Relaxed crystal structures

Pd2PtGa (P4/mbm), relaxed in r2SCAN:
{"group": "P4/mbm", "cell": {"a": 5.403, "c": 4.052}, "sites": [["Pd", "4g", 0.1972, 0.6972, 0], ["Pt", "2b", 0, 0, 0.5], ["Ga", "2c", 0, 0.5, 0.5]]}

MgPdPtCu (F-43m), relaxed in r2SCAN:
{"group": "F-43m", "cell": {"a": 6.108}, "sites": [["Mg", "4a", 0, 0, 0], ["Cu", "4b", 0.5, 0.5, 0.5], ["Pd", "4c", 0.25, 0.25, 0.25], ["Pt", "4d", 0.75, 0.75, 0.75]]}

MgPdPtAg (F-43m), relaxed in r2SCAN:
{"group": "F-43m", "cell": {"a": 6.332}, "sites": [["Mg", "4a", 0, 0, 0], ["Ag", "4b", 0.5, 0.5, 0.5], ["Pd", "4c", 0.25, 0.25, 0.25], ["Pt", "4d", 0.75, 0.75, 0.75]]}

MgPdPtCu (P4/nmm), relaxed in r2SCAN:
{"group": "P4/nmm", "origin": 1, "cell": {"a": 4.301, "c": 6.158}, "sites": [["Pt", "2a", 0, 0, 0], ["Pd", "2b", 0, 0, 0.5], ["Mg", "2c", 0, 0.5, 0.2518], ["Cu", "2c", 0, 0.5, 0.7513]]}

MgPdPtCu (I4/mmm), relaxed in r2SCAN:
{"group": "I4/mmm", "cell": {"a": 4.056, "c": 13.902}, "sites": [["Mg", "4e", 0, 0, 0.1245], ["Pd", "4c", 0, 0.5, 0], ["Pt", "4d", 0, 0.5, 0.25], ["Cu", "4e", 0, 0, 0.3749]]}

Mg2Pd3PtCu2 (I-4m2), relaxed in r2SCAN:
{"group": "I-4m2", "cell": {"a": 4.246, "c": 12.618}, "sites": [["Mg", "4e", 0, 0, 0.1266], ["Cu", "4e", 0, 0, 0.3761], ["Pd", "4f", 0, 0.5, 0.0009], ["Pt", "2c", 0, 0.5, 0.25], ["Pd", "2d", 0, 0.5, 0.75]]}

Mg3Pd4Pt2Cu3 (P-4m2), no spin, relaxed in r2SCAN:
{"group": "P-4m2", "cell": {"a": 4.28, "c": 9.317}, "sites": [["Mg", "2e", 0, 0, 0.1692], ["Cu", "1d", 0, 0, 0.5], ["Cu", "2f", 0.5, 0.5, 0.1645], ["Mg", "1c", 0.5, 0.5, 0.5], ["Pd", "2g", 0, 0.5, 0.001], ["Pt", "2g", 0, 0.5, 0.3323], ["Pd", "2g", 0, 0.5, 0.6667]]}

Mg3Pd4Pt2Cu3 (Pmmm), no spin, relaxed in r2SCAN:
{"group": "Pmmm", "cell": {"a": 4.304, "b": 4.307, "c": 9.205}, "sites": [["Mg", "2q", 0, 0, 0.1698], ["Cu", "1c", 0, 0, 0.5], ["Cu", "2t", 0.5, 0.5, 0.1645], ["Mg", "1h", 0.5, 0.5, 0.5], ["Pd", "1e", 0, 0.5, 0], ["Pd", "1b", 0.5, 0, 0], ["Pt", "2r", 0, 0.5, 0.3336], ["Pd", "2s", 0.5, 0, 0.3324]]}

Mg3Pd4Pt2Cu3 (P-4m2), relaxed in r2SCAN:
{"group": "P-4m2", "cell": {"a": 4.283, "c": 9.305}, "sites": [["Mg", "2e", 0, 0, 0.1693], ["Cu", "1d", 0, 0, 0.5], ["Cu", "2f", 0.5, 0.5, 0.1646], ["Mg", "1c", 0.5, 0.5, 0.5], ["Pd", "2g", 0, 0.5, 0.001], ["Pt", "2g", 0, 0.5, 0.3323], ["Pd", "2g", 0, 0.5, 0.6666]]}
